Relaxed structures from a DFT study of these cases:
- the reaction Mo(CO)6 → MoC6O6(NH2)* (in which the surface's Si-N bond parts, with what it took from the surface in brackets) at a full inhibitor layer of hexafluoroacetylacetone (enol) (bound by Hhfac + NH2* → C5HO2F6* + NH3; 1.7 per nm²), less one molecule per cell, on amorphous Si3N4 with 4.3 NH2 and 4.3 NH per nm²
- Mo(CO)6 adsorbed on a full inhibitor layer of hexafluoroacetylacetone (enol) (bound by Hhfac + NH2* → C5HO2F6* + NH3; 1.7 per nm²), less one molecule per cell, on amorphous Si3N4 with 4.3 NH2 and 4.3 NH per nm²
- the reaction [C5HF6O2]* + Mo(CO)6 → [C5HF6O2]Mo(CO)5* + CO at a full inhibitor layer of hexafluoroacetylacetone (enol) (bound by Hhfac + NH2* → C5HO2F6* + NH3; 1.7 per nm²), less one molecule per cell, on amorphous Si3N4 with 4.3 NH2 and 4.3 NH per nm²
- the reaction Mo(CO)6 → Mo(CO)5* + CO at a full inhibitor layer of hexafluoroacetylacetone (enol) (bound by Hhfac + NH2* → C5HO2F6* + NH3; 1.7 per nm²), less one molecule per cell, on amorphous Si3N4 with 4.3 NH2 and 4.3 NH per nm²
- the reaction Mo(CO)6 → Mo(CO)5* + CO at a full inhibitor layer of hexafluoroacetylacetone (enol) (bound by Hhfac + NH2* → C5HO2F6* + NH3; 1.7 per nm²) on amorphous Si3N4 with 4.3 NH2 and 4.3 NH per nm²
- the reaction [C5HF6O2]* + Mo(CO)6 → [C5HF6O2]Mo(CO)5* + CO at a full inhibitor layer of hexafluoroacetylacetone (enol) (bound by Hhfac + NH2* → C5HO2F6* + NH3; 1.7 per nm²) on amorphous Si3N4 with 4.3 NH2 and 4.3 NH per nm²
- Mo(CO)6 adsorbed on a full inhibitor layer of hexafluoroacetylacetone (enol) (bound by Hhfac + NH2* → C5HO2F6* + NH3; 1.7 per nm²) on amorphous Si3N4 with 4.3 NH2 and 4.3 NH per nm²
- the reaction Mo(CO)6 → MoC6O6(NH2)* (in which the surface's Si-N bond parts, with what it took from the surface in brackets) at a full inhibitor layer of hexafluoroacetylacetone (enol) (bound by Hhfac + NH2* → C5HO2F6* + NH3; 1.7 per nm²) on amorphous Si3N4 with 4.3 NH2 and 4.3 NH per nm²

They can include metastable forms and reference structures, such as a clean host or a free molecule. Learned potentials proposed many of the starting structures, and made any amorphous part.

A slab (C11F6H27MoN45O8Si31), relaxed in r2SCAN+rVV10 with the first 39 atoms held:
129
Lattice="10.7284 0 0 0.5929 10.8538 0 0 0 27.5" pbc="T T F"
H 2.188 4.547 6
H 5.754 2.33 6.18
H 10.494 4.261 6.169
H 3.997 7.335 6.398
H 6.981 8.052 6.417
H 3.483 2.948 6.589
H 6.258 10.457 6.727
H 5.228 4.859 6.786
Si 1.007 4.577 6.898
H 1.956 8.568 7.009
H 10.335 1.802 7.178
N 3.734 6.919 7.282
Si 5.192 1.868 7.478
N 3.711 2.662 7.536
N 8.811 6.255 7.483
H 2.967 10.382 7.474
N 5.474 0.144 7.553
H 8.732 0.884 7.605
H 11.187 8.916 7.608
N 0.959 6.191 7.706
Si 7.428 7.49 7.714
N 8.138 0.096 7.828
Si 4.791 5.75 7.882
Si 2.231 7.385 7.867
N 10.335 8.554 8.019
N 1.193 3.546 8.275
Si 10.277 6.88 8.401
N 3.258 10.443 8.433
Si 10.619 2.415 8.501
N 6.178 6.616 8.522
Si 6.697 0.455 8.707
N 6.376 2.136 8.839
Si 2.889 3.427 8.774
Si 9.291 9.658 8.783
Si 8.696 4.95 8.914
N 7.897 8.588 8.904
N 9.094 3.269 8.985
N 3.942 4.813 9.137
N 2.371 7.853 9.543
Si 2.262 0.792 9.613
N 0.542 1.138 9.555
Si 3.488 9.26 9.631
Si 7.5 3.028 9.841
N 9.801 5.959 9.786
N 7.272 4.739 9.89
N 3.074 2.262 9.996
N 4.982 8.626 9.998
Si 6.64 8.921 10.041
Si 6.431 6.205 10.218
N 7.103 10.534 10.344
N 9.641 10.528 10.313
Si 3.929 5.102 10.823
N 3.435 10.563 10.804
Si 10.526 0.263 10.886
Si 1.96 7.081 11.106
N 7.032 7.596 11.102
N 5.018 6.285 11.248
N 2.307 5.349 11.3
N 7.795 2.465 11.466
Si 10.019 5.766 11.453
Si 8.424 10.336 11.515
Si 3.67 2.438 11.607
N 4.623 3.795 11.605
Si 4.71 7.948 11.618
N 0.97 9.681 11.593
N 11.104 7.062 11.745
N 10.513 4.131 11.843
N 3.04 7.995 12.135
N 4.751 1.268 12.229
N 10.502 1.366 12.255
Si 9.43 2.767 12.297
Si 1.432 4.245 12.332
Si 4.388 10.706 12.261
H 5.23 3.966 12.404
Si 10.636 8.583 12.421
N 8.958 8.863 12.365
N 8.699 6.023 12.501
Si 6.464 1.768 12.561
N 2.215 2.714 12.562
Si 7.905 7.519 12.559
N 5.264 9.281 12.59
Si 2.142 9.359 12.832
N 7.396 0.386 12.905
Si 1.295 1.384 13.176
H 8.614 5.378 13.277
N 2.931 10.84 13.294
H 5.736 9.123 13.476
H 3.714 4.212 13.693
H 7.907 10.69 13.749
N 6.186 2.896 13.82
N 9.055 3.176 13.937
O 1.35 4.915 13.905
N 0.863 8.816 13.856
N 7.017 7.651 14.034
H 6.993 3.358 14.22
H 6.33 6.933 14.232
H 9.83 3.634 14.405
H 8.772 2.397 14.521
H 5.494 2.613 14.508
N 3.507 4.792 14.498
H 0.964 8.128 14.589
O 0.805 1.725 14.752
C 2.275 5.148 14.832
H 7.593 7.774 14.858
H 4.225 4.846 15.2
O 3.609 1.937 15.27
F 9.49 0.066 15.468
O 3.569 8.499 15.512
F 5.831 10.521 15.638
C 0.903 0.993 15.844
O 9.633 6.813 15.768
C 3.351 1.029 16.041
C 2.878 7.705 15.981
C 10.711 6.597 16.106
C 10.259 0.643 16.405
C 2.038 0.597 16.46
C 4.579 0.295 16.637
F 9.618 1.767 16.784
Mo 1.856 6.14 16.775
F 5.426 1.179 17.177
H 2.546 10.803 17.319
C 1.173 4.371 17.546
C 3.654 5.559 17.528
F 10.92 10.682 17.456
F 4.868 10.239 17.566
O 4.664 5.207 17.946
O 0.891 3.36 18.004
C 1.45 7.171 18.476
O 1.216 7.795 19.41

A slab (C11F6H27MoN45O8Si31), relaxed in r2SCAN+rVV10 with the first 39 atoms held:
129
Lattice="10.7284 0 0 0.5929 10.8538 0 0 0 27.5" pbc="T T F"
H 2.188 4.547 6
H 5.754 2.33 6.18
H 10.494 4.261 6.169
H 3.997 7.335 6.398
H 6.981 8.052 6.417
H 3.483 2.948 6.589
H 6.258 10.457 6.727
H 5.228 4.859 6.786
Si 1.007 4.577 6.898
H 1.956 8.568 7.009
H 10.335 1.802 7.178
N 3.734 6.919 7.282
Si 5.192 1.868 7.478
N 3.711 2.662 7.536
N 8.811 6.255 7.483
H 2.967 10.382 7.474
N 5.474 0.144 7.553
H 8.732 0.884 7.605
H 11.187 8.916 7.608
N 0.959 6.191 7.706
Si 7.428 7.49 7.714
N 8.138 0.096 7.828
Si 4.791 5.75 7.882
Si 2.231 7.385 7.867
N 10.335 8.554 8.019
N 1.193 3.546 8.275
Si 10.277 6.88 8.401
N 3.258 10.443 8.433
Si 10.619 2.415 8.501
N 6.178 6.616 8.522
Si 6.697 0.455 8.707
N 6.376 2.136 8.839
Si 2.889 3.427 8.774
Si 9.291 9.658 8.783
Si 8.696 4.95 8.914
N 7.897 8.588 8.904
N 9.094 3.269 8.985
N 3.942 4.813 9.137
N 2.371 7.853 9.543
Si 2.262 0.791 9.612
N 0.542 1.138 9.554
Si 3.489 9.259 9.63
Si 7.499 3.029 9.843
N 9.802 5.958 9.786
N 7.273 4.74 9.889
N 3.071 2.262 9.996
N 4.982 8.624 9.998
Si 6.64 8.919 10.041
Si 6.43 6.204 10.219
N 7.102 10.533 10.343
N 9.64 10.531 10.314
Si 3.933 5.097 10.826
N 3.438 10.563 10.803
Si 10.526 0.265 10.886
Si 1.962 7.081 11.107
N 7.034 7.595 11.101
N 2.312 5.35 11.308
N 5.018 6.284 11.251
N 7.797 2.47 11.47
Si 10.022 5.767 11.452
Si 8.423 10.335 11.514
Si 3.678 2.439 11.601
N 4.644 3.788 11.592
Si 4.711 7.947 11.618
N 0.97 9.682 11.588
N 11.105 7.063 11.745
N 10.518 4.132 11.843
N 3.04 7.996 12.135
N 4.752 1.268 12.229
N 10.509 1.369 12.256
Si 9.435 2.77 12.298
Si 1.436 4.25 12.338
Si 4.391 10.706 12.258
H 5.169 3.986 12.442
Si 10.636 8.585 12.418
N 8.958 8.862 12.364
N 8.701 6.022 12.5
Si 6.465 1.772 12.561
N 2.228 2.719 12.572
Si 7.906 7.517 12.559
N 5.268 9.282 12.587
Si 2.143 9.361 12.827
N 7.395 0.386 12.901
Si 1.302 1.384 13.176
H 8.619 5.378 13.278
N 2.933 10.84 13.289
H 5.73 9.118 13.478
H 7.912 10.695 13.748
N 6.189 2.881 13.838
N 9.064 3.179 13.94
H 3.554 3.881 13.883
O 1.339 4.923 13.911
N 0.863 8.824 13.853
N 7.018 7.643 14.033
H 6.998 3.351 14.224
H 6.357 6.905 14.244
H 9.839 3.641 14.403
H 8.784 2.4 14.526
H 5.536 2.559 14.545
N 3.446 4.6 14.591
H 0.966 8.136 14.584
O 0.83 1.723 14.76
C 2.255 5.115 14.86
H 7.59 7.801 14.853
O 3.639 1.823 15.321
H 4.143 4.614 15.316
F 9.443 0.142 15.355
O 3.615 8.493 15.418
C 0.888 0.946 15.826
O 9.635 6.895 15.795
F 5.856 10.451 15.778
C 2.913 7.723 15.911
C 3.333 0.927 16.088
C 10.718 6.666 16.108
C 10.227 0.596 16.347
C 2 0.514 16.457
C 4.525 0.183 16.744
F 9.627 1.7 16.834
Mo 1.869 6.202 16.758
F 10.851 10.532 17.312
H 2.473 10.695 17.294
F 5.317 1.059 17.376
C 1.176 4.439 17.534
C 3.657 5.639 17.548
F 4.758 10.093 17.618
O 0.893 3.414 17.959
O 4.659 5.306 17.999
C 1.476 7.287 18.428
O 1.248 7.941 19.343

A slab (C5F6H27N45O2Si31), relaxed in r2SCAN+rVV10 with the first 39 atoms held:
116
Lattice="10.7284 0 0 0.5929 10.8538 0 0 0 25" pbc="T T F"
H 2.188 4.547 6
H 5.754 2.33 6.18
H 10.494 4.261 6.169
H 3.997 7.335 6.398
H 6.981 8.052 6.418
H 3.483 2.948 6.589
H 6.258 10.457 6.727
H 5.228 4.859 6.786
Si 1.007 4.577 6.898
H 1.956 8.568 7.009
H 10.335 1.802 7.179
N 3.734 6.919 7.282
Si 5.192 1.868 7.478
N 3.711 2.662 7.536
N 8.811 6.255 7.483
H 2.967 10.382 7.474
N 5.474 0.144 7.553
H 8.732 0.884 7.606
H 11.187 8.916 7.608
N 0.959 6.191 7.706
Si 7.428 7.49 7.714
N 8.138 0.096 7.828
Si 4.791 5.75 7.882
Si 2.231 7.385 7.867
N 10.335 8.554 8.019
N 1.193 3.546 8.275
Si 10.277 6.88 8.401
N 3.258 10.443 8.433
Si 10.619 2.415 8.501
N 6.178 6.616 8.522
Si 6.697 0.455 8.707
N 6.376 2.136 8.839
Si 2.889 3.427 8.774
Si 9.291 9.658 8.783
Si 8.696 4.95 8.914
N 7.897 8.588 8.904
N 9.094 3.269 8.985
N 3.942 4.813 9.137
N 2.371 7.853 9.543
Si 2.263 0.796 9.614
N 0.54 1.131 9.554
Si 3.485 9.259 9.628
Si 7.498 3.029 9.841
N 9.795 5.971 9.785
N 7.274 4.741 9.891
N 3.075 2.263 10.001
N 4.98 8.629 9.998
Si 6.64 8.919 10.039
Si 6.425 6.2 10.217
N 7.103 10.531 10.345
N 9.644 10.515 10.315
Si 3.92 5.094 10.826
N 3.424 10.559 10.81
Si 10.525 0.259 10.886
Si 1.964 7.062 11.103
N 7.029 7.594 11.105
N 5.012 6.283 11.243
N 2.294 5.34 11.275
Si 10.028 5.747 11.442
N 7.796 2.463 11.46
Si 8.424 10.336 11.513
Si 3.66 2.451 11.625
N 4.63 3.797 11.61
Si 4.711 7.943 11.614
N 0.965 9.676 11.608
N 10.519 4.115 11.791
N 11.11 7.047 11.769
N 3.04 7.988 12.138
N 4.748 1.27 12.233
N 10.494 1.357 12.253
Si 9.437 2.778 12.275
Si 4.393 10.708 12.253
Si 1.433 4.254 12.382
Si 10.637 8.573 12.429
N 8.962 8.86 12.375
H 5.101 4.002 12.489
N 8.716 6.019 12.505
Si 6.461 1.78 12.557
N 2.214 2.7 12.579
Si 7.918 7.509 12.551
N 5.256 9.278 12.59
Si 2.149 9.354 12.828
N 7.389 0.387 12.895
Si 1.286 1.381 13.168
H 8.58 5.326 13.233
N 2.937 10.832 13.308
H 5.781 9.122 13.445
H 7.922 10.708 13.749
N 6.201 2.888 13.828
N 9.076 3.216 13.912
N 0.872 8.813 13.875
N 1.36 4.844 14.003
N 7.043 7.646 14.038
H 1.177 5.829 14.132
H 6.988 3.389 14.213
H 9.892 3.641 14.349
H 6.448 6.875 14.316
H 8.769 2.454 14.505
H 5.478 2.66 14.499
H 2.102 4.537 14.617
H 0.97 8.16 14.638
O 0.781 1.705 14.746
H 7.591 7.943 14.835
O 3.66 1.867 15.419
F 6.057 10.772 15.425
F 9.356 0.241 15.533
C 0.859 0.971 15.835
C 3.306 0.818 15.914
F 4.496 9.343 15.898
C 4.963 10.573 16.168
C 1.979 0.49 16.404
C 10.219 0.716 16.442
F 9.704 1.876 16.903
H 2.482 10.648 17.227
F 5.332 10.587 17.463
F 10.855 10.709 17.465

A slab (C11F6H27MoN45O8Si31), relaxed in r2SCAN+rVV10 with the first 39 atoms held:
129
Lattice="10.7284 0 0 0.5929 10.8538 0 0 0 27.5" pbc="T T F"
H 2.188 4.547 6
H 5.754 2.33 6.18
H 10.494 4.261 6.169
H 3.997 7.335 6.398
H 6.981 8.052 6.417
H 3.483 2.948 6.589
H 6.258 10.457 6.727
H 5.228 4.859 6.786
Si 1.007 4.577 6.898
H 1.956 8.568 7.009
H 10.335 1.802 7.178
N 3.734 6.919 7.282
Si 5.192 1.868 7.478
N 3.711 2.662 7.536
N 8.811 6.255 7.483
H 2.967 10.382 7.474
N 5.474 0.144 7.553
H 8.732 0.884 7.605
H 11.187 8.916 7.608
N 0.959 6.191 7.706
Si 7.428 7.49 7.714
N 8.138 0.096 7.828
Si 4.791 5.75 7.882
Si 2.231 7.385 7.867
N 10.335 8.554 8.019
N 1.193 3.546 8.275
Si 10.277 6.88 8.401
N 3.258 10.443 8.433
Si 10.619 2.415 8.501
N 6.178 6.616 8.522
Si 6.697 0.455 8.707
N 6.376 2.136 8.839
Si 2.889 3.427 8.774
Si 9.291 9.658 8.783
Si 8.696 4.95 8.914
N 7.897 8.588 8.904
N 9.094 3.269 8.985
N 3.942 4.813 9.137
N 2.371 7.853 9.543
Si 2.263 0.796 9.616
N 0.54 1.133 9.557
Si 3.486 9.257 9.627
Si 7.499 3.029 9.84
N 9.791 5.976 9.783
N 7.277 4.741 9.895
N 3.067 2.268 10.011
N 4.981 8.628 9.988
Si 6.639 8.919 10.038
Si 6.426 6.201 10.216
N 7.106 10.531 10.343
N 9.648 10.514 10.316
Si 3.922 5.092 10.827
N 3.423 10.558 10.811
Si 10.527 0.262 10.891
Si 1.97 7.06 11.103
N 7.025 7.596 11.108
N 5.012 6.282 11.235
N 2.298 5.337 11.282
Si 10.026 5.75 11.437
N 7.797 2.46 11.46
Si 8.428 10.323 11.513
Si 3.66 2.456 11.634
N 4.638 3.796 11.612
Si 4.718 7.94 11.608
N 0.968 9.684 11.618
N 10.51 4.108 11.756
N 0.386 7.048 11.76
N 3.046 7.991 12.129
N 4.748 1.273 12.238
Si 4.402 10.707 12.246
N 10.501 1.362 12.262
Si 9.437 2.781 12.275
Si 1.413 4.257 12.372
Si 10.647 8.568 12.431
N 8.972 8.851 12.373
Si 6.468 1.769 12.549
H 5.096 4.017 12.494
N 8.734 6.028 12.52
N 2.221 2.717 12.609
Si 7.914 7.509 12.558
N 5.26 9.277 12.579
Si 2.161 9.352 12.824
N 7.383 0.371 12.888
Si 1.289 1.388 13.179
H 8.55 5.31 13.212
N 2.949 10.839 13.31
H 5.831 9.128 13.405
H 7.928 10.702 13.75
N 6.215 2.861 13.834
N 9.085 3.236 13.907
N 0.894 8.797 13.877
N 1.225 4.854 13.976
N 7.018 7.652 14.023
H 0.899 5.806 14.08
H 6.992 3.379 14.22
H 6.309 6.957 14.227
H 9.896 3.678 14.338
H 8.767 2.495 14.521
H 5.51 2.615 14.514
H 1.98 4.676 14.622
H 1.036 8.107 14.6
O 4.487 5.669 14.654
O 0.827 1.684 14.787
H 7.577 7.803 14.854
F 9.278 0.233 15.254
F 5.868 10.404 15.332
C 4.165 4.857 15.405
F 4.209 9.017 15.575
C 0.775 0.829 15.789
O 3.711 1.603 15.799
C 3.194 0.5 15.974
C 4.752 10.154 16.022
C 10.09 0.552 16.272
C 9.572 7.407 16.329
C 1.833 0.225 16.364
O 10.625 7.104 16.584
F 9.581 1.653 16.852
Mo 3.759 3.59 16.943
C 1.726 3.888 16.969
C 5.786 3.351 17.098
O 0.61 4.098 17.109
H 2.25 10.271 17.062
O 6.923 3.29 17.221
F 10.639 10.411 17.167
F 5.097 9.96 17.31
C 3.924 5.18 18.066
C 3.53 2.497 18.67
O 4.016 6.126 18.719
O 3.433 1.956 19.671

A slab (C10F6H27MoN45O7Si31), relaxed in r2SCAN+rVV10 with the first 39 atoms held:
127
Lattice="10.7284 0 0 0.5929 10.8538 0 0 0 27.5" pbc="T T F"
H 2.188 4.547 6
H 5.754 2.33 6.18
H 10.494 4.261 6.169
H 3.997 7.335 6.398
H 6.981 8.052 6.417
H 3.483 2.948 6.589
H 6.258 10.457 6.727
H 5.228 4.859 6.786
Si 1.007 4.577 6.898
H 1.956 8.568 7.009
H 10.335 1.802 7.178
N 3.734 6.919 7.282
Si 5.192 1.868 7.478
N 3.711 2.662 7.536
N 8.811 6.255 7.483
H 2.967 10.382 7.474
N 5.474 0.144 7.553
H 8.732 0.884 7.605
H 11.187 8.916 7.608
N 0.959 6.191 7.706
Si 7.428 7.49 7.714
N 8.138 0.096 7.828
Si 4.791 5.75 7.882
Si 2.231 7.385 7.867
N 10.335 8.554 8.019
N 1.193 3.546 8.275
Si 10.277 6.88 8.401
N 3.258 10.443 8.433
Si 10.619 2.415 8.501
N 6.178 6.616 8.522
Si 6.697 0.455 8.707
N 6.376 2.136 8.839
Si 2.889 3.427 8.774
Si 9.291 9.658 8.783
Si 8.696 4.95 8.914
N 7.897 8.588 8.904
N 9.094 3.269 8.985
N 3.942 4.813 9.137
N 2.371 7.853 9.543
Si 2.263 0.796 9.616
N 0.54 1.133 9.558
Si 3.485 9.257 9.628
Si 7.499 3.029 9.84
N 9.792 5.976 9.783
N 7.276 4.741 9.893
N 3.069 2.267 10.009
N 4.981 8.628 9.99
Si 6.638 8.919 10.038
Si 6.425 6.2 10.216
N 7.106 10.531 10.343
N 9.649 10.514 10.315
Si 3.922 5.092 10.826
N 3.423 10.559 10.812
Si 10.528 0.26 10.891
Si 1.968 7.061 11.103
N 7.025 7.596 11.108
N 5.012 6.282 11.236
N 2.297 5.338 11.279
Si 10.025 5.749 11.437
N 7.797 2.46 11.459
Si 8.428 10.325 11.511
Si 3.661 2.455 11.632
N 4.638 3.796 11.612
Si 4.716 7.939 11.61
N 0.97 9.682 11.618
N 10.511 4.108 11.759
N 0.384 7.048 11.762
N 3.044 7.99 12.132
N 4.748 1.272 12.238
Si 4.401 10.706 12.247
N 10.501 1.36 12.263
Si 9.438 2.781 12.275
Si 1.415 4.256 12.372
Si 10.645 8.57 12.43
N 8.971 8.853 12.37
Si 6.468 1.77 12.548
H 5.096 4.017 12.493
N 8.726 6.022 12.511
N 2.221 2.715 12.606
Si 7.918 7.509 12.555
N 5.259 9.276 12.58
Si 2.158 9.351 12.83
N 7.383 0.372 12.887
Si 1.289 1.388 13.179
H 8.563 5.316 13.22
N 2.948 10.838 13.312
H 5.828 9.128 13.407
N 6.214 2.862 13.833
H 7.933 10.707 13.751
N 9.083 3.236 13.907
N 0.884 8.804 13.878
N 1.24 4.853 13.977
N 7.041 7.661 14.032
H 0.922 5.807 14.081
H 6.99 3.383 14.218
H 9.893 3.677 14.341
H 6.363 6.951 14.28
H 8.762 2.497 14.52
H 5.507 2.618 14.511
H 2.001 4.671 14.614
H 0.996 8.136 14.628
O 4.516 5.675 14.691
O 0.829 1.694 14.784
H 7.596 7.892 14.846
F 9.271 0.258 15.272
F 5.86 10.392 15.337
C 4.196 4.856 15.436
F 4.192 9.014 15.575
C 0.773 0.848 15.793
O 3.712 1.6 15.795
C 3.188 0.501 15.973
C 4.739 10.149 16.024
C 10.087 0.59 16.284
C 1.827 0.237 16.367
F 9.589 1.708 16.839
Mo 3.782 3.577 16.961
C 1.757 3.922 17.002
C 5.805 3.305 17.117
O 0.649 4.17 17.143
H 2.239 10.29 17.073
O 6.939 3.22 17.242
F 10.629 10.469 17.197
F 5.08 9.953 17.313
C 3.972 5.146 18.108
C 3.551 2.452 18.668
O 4.079 6.077 18.779
O 3.458 1.891 19.659
